Relaxed surfaces of Sr2Cu3Ge5 (Ibam)

Miller indices refer to the conventional cell with roughly a = 10.4 Å, b = 12.2 Å, c = 6.2 Å. A slab's termination, or an adsorbate's site, needn't be the most stable one. Unless it was free, the lattice is the bulk crystal's, which may come from another functional.

A (101) slab with OH added as an adsorbate (12 Cu, 20 Ge, 1 H, 1 O and 8 Sr atoms), relaxed in RPBE with the first 20 atoms held:
42
Lattice="8.7187 0 0 -0.1231 8.7178 0 0 0 24.7648" pbc="T T F"
Ge 0.774 2.908 6.566
Cu 4.797 7.249 6.848
Sr 8.013 5.896 7.038
Ge 2.301 7.256 7.044
Sr 3.743 1.634 7.101
Ge 7.034 2.693 7.093
Ge 4.771 4.772 7.175
Cu 0.505 0.566 7.387
Ge 6.745 0.109 7.49
Cu 2.249 4.676 7.594
Cu 6.251 3.995 9.164
Ge 1.807 8.586 9.295
Ge 3.729 3.834 9.622
Ge 6.058 1.488 9.725
Ge 1.54 5.997 9.692
Cu 7.969 8.217 9.746
Sr 4.762 7.065 9.829
Sr 0.529 2.774 9.906
Ge 7.668 5.726 10.334
Cu 3.598 1.39 10.489
Cu 2.829 5.106 11.755
Ge 7.469 0.766 11.927
Sr 5.862 3.688 12.317
Ge 4.901 0.492 12.519
Ge 0.369 4.885 12.475
Cu 6.917 7.051 12.498
Sr 1.487 8.122 12.455
Ge 2.666 2.668 12.588
Ge 4.379 6.659 13.09
Cu 0.14 2.434 13.165
Cu 4.221 1.839 14.569
Cu 6.02 5.713 14.637
Ge 8.428 6.319 14.555
Ge 1.781 1.688 14.989
Ge 7.966 3.84 15.15
Sr 2.628 4.876 15.179
Ge 3.589 8.144 15.235
Sr 7.04 0.497 15.453
Ge 5.555 3.554 15.723
Cu 1.175 8.007 15.704
O 8.489 8.504 17.078
H 0.304 0.201 17.85

A (101) slab with OH added as an adsorbate (12 Cu, 20 Ge, 1 H, 1 O and 8 Sr atoms), relaxed in RPBE with the first 20 atoms held:
42
Lattice="8.7187 0 0 -0.1231 8.7178 0 0 0 24.7648" pbc="T T F"
Ge 0.774 2.908 6.566
Cu 4.797 7.249 6.848
Sr 8.013 5.896 7.038
Ge 2.301 7.256 7.044
Sr 3.743 1.634 7.101
Ge 7.034 2.693 7.093
Ge 4.771 4.772 7.175
Cu 0.505 0.566 7.387
Ge 6.745 0.109 7.49
Cu 2.249 4.676 7.594
Cu 6.251 3.995 9.164
Ge 1.807 8.586 9.295
Ge 3.729 3.834 9.622
Ge 6.058 1.488 9.725
Ge 1.54 5.997 9.692
Cu 7.969 8.217 9.746
Sr 4.762 7.065 9.829
Sr 0.529 2.774 9.906
Ge 7.668 5.726 10.334
Cu 3.598 1.39 10.489
Cu 2.818 5.103 11.785
Ge 7.468 0.777 11.913
Sr 5.828 3.676 12.278
Cu 7.025 7.03 12.43
Sr 1.535 8.151 12.436
Ge 4.881 0.443 12.53
Ge 2.596 2.685 12.649
Ge 0.356 4.979 12.56
Ge 4.46 6.577 13.028
Cu 0.09 2.5 13.142
Cu 4.135 1.77 14.579
Cu 6.176 5.765 14.568
Ge 8.516 6.381 14.783
Ge 1.643 1.738 15.111
Sr 7.122 0.495 15.18
Ge 3.966 8.025 15.211
Ge 8.211 3.797 15.27
Sr 2.771 4.869 15.356
Cu 1.507 8.002 15.43
Ge 5.651 3.489 15.527
O 4.622 4.249 17.028
H 5.143 4.966 17.427

A (101) slab (12 Cu, 20 Ge and 8 Sr atoms), relaxed in RPBE with the first 20 atoms held:
40
Lattice="8.7187 0 0 -0.1231 8.7178 0 0 0 24.7648" pbc="T T F"
Ge 0.774 2.908 6.566
Cu 4.797 7.249 6.848
Sr 8.013 5.896 7.038
Ge 2.301 7.256 7.044
Sr 3.743 1.634 7.101
Ge 7.034 2.693 7.093
Ge 4.771 4.772 7.175
Cu 0.505 0.566 7.387
Ge 6.745 0.109 7.49
Cu 2.249 4.676 7.594
Cu 6.251 3.995 9.164
Ge 1.807 8.586 9.295
Ge 3.729 3.834 9.622
Ge 6.058 1.488 9.725
Ge 1.54 5.997 9.692
Cu 7.969 8.217 9.746
Sr 4.762 7.065 9.829
Sr 0.529 2.774 9.906
Ge 7.668 5.726 10.334
Cu 3.598 1.39 10.489
Cu 2.797 5.101 11.771
Ge 7.447 0.754 11.923
Sr 5.866 3.703 12.342
Sr 1.513 8.141 12.433
Ge 0.337 4.997 12.538
Cu 7.025 6.984 12.505
Ge 4.863 0.477 12.57
Ge 2.668 2.659 12.634
Ge 4.465 6.608 12.973
Cu 0.144 2.492 13.095
Cu 4.155 1.823 14.648
Cu 5.934 5.889 14.829
Ge 8.399 6.401 14.768
Ge 1.637 1.731 15.076
Sr 7.105 0.605 15.227
Ge 8.068 3.828 15.157
Sr 2.662 4.864 15.156
Ge 3.972 7.977 15.209
Cu 1.478 7.983 15.409
Ge 5.614 3.581 15.683

A (101) slab with CO added as an adsorbate (1 C, 12 Cu, 20 Ge, 1 O and 8 Sr atoms), relaxed in RPBE with the first 20 atoms held:
42
Lattice="8.7187 0 0 -0.1231 8.7178 0 0 0 24.7648" pbc="T T F"
Ge 0.774 2.908 6.566
Cu 4.797 7.249 6.848
Sr 8.013 5.896 7.038
Ge 2.301 7.256 7.044
Sr 3.743 1.634 7.101
Ge 7.034 2.693 7.093
Ge 4.771 4.772 7.175
Cu 0.505 0.566 7.387
Ge 6.745 0.109 7.49
Cu 2.249 4.676 7.594
Cu 6.251 3.995 9.164
Ge 1.807 8.586 9.295
Ge 3.729 3.834 9.622
Ge 6.058 1.488 9.725
Ge 1.54 5.997 9.692
Cu 7.969 8.217 9.746
Sr 4.762 7.065 9.829
Sr 0.529 2.774 9.906
Ge 7.668 5.726 10.334
Cu 3.598 1.39 10.489
Cu 2.801 5.105 11.765
Ge 7.467 0.774 11.932
Sr 5.87 3.705 12.332
Ge 0.349 4.979 12.512
Cu 6.995 7.032 12.49
Sr 1.524 8.137 12.495
Ge 4.869 0.477 12.555
Ge 2.678 2.655 12.618
Ge 4.46 6.603 12.967
Cu 0.152 2.502 13.109
Cu 4.182 1.854 14.633
Ge 8.42 6.434 14.666
Cu 5.976 5.878 14.777
Ge 1.684 1.701 15.039
Ge 8.051 3.889 15.149
Sr 2.657 4.872 15.145
Sr 7.104 0.621 15.226
Ge 3.937 8.027 15.156
Ge 5.609 3.601 15.676
Cu 1.422 7.975 15.699
C 1.319 7.89 17.551
O 1.276 7.812 18.705

A (101) slab with CO added as an adsorbate (1 C, 12 Cu, 20 Ge, 1 O and 8 Sr atoms), relaxed in RPBE with the first 20 atoms held:
42
Lattice="8.7187 0 0 -0.1231 8.7178 0 0 0 24.7648" pbc="T T F"
Ge 0.774 2.908 6.566
Cu 4.797 7.249 6.848
Sr 8.013 5.896 7.038
Ge 2.301 7.256 7.044
Sr 3.743 1.634 7.101
Ge 7.034 2.693 7.093
Ge 4.771 4.772 7.175
Cu 0.505 0.566 7.387
Ge 6.745 0.109 7.49
Cu 2.249 4.676 7.594
Cu 6.251 3.995 9.164
Ge 1.807 8.586 9.295
Ge 3.729 3.834 9.622
Ge 6.058 1.488 9.725
Ge 1.54 5.997 9.692
Cu 7.969 8.217 9.746
Sr 4.762 7.065 9.829
Sr 0.529 2.774 9.906
Ge 7.668 5.726 10.334
Cu 3.598 1.39 10.489
Cu 2.799 5.099 11.771
Ge 7.447 0.762 11.924
Sr 5.868 3.709 12.345
Sr 1.511 8.137 12.428
Ge 0.345 4.984 12.535
Cu 7.006 6.999 12.505
Ge 4.861 0.477 12.571
Ge 2.669 2.663 12.642
Ge 4.456 6.607 12.976
Cu 0.15 2.486 13.103
Cu 4.164 1.827 14.652
Ge 8.382 6.397 14.739
Cu 5.92 5.905 14.836
Ge 1.649 1.703 15.075
Sr 7.108 0.604 15.228
Ge 8.078 3.826 15.158
Sr 2.658 4.864 15.217
Ge 3.969 7.99 15.203
Cu 1.473 7.959 15.413
Ge 5.627 3.588 15.681
C 1.614 5.46 17.829
O 1.118 5.76 18.815
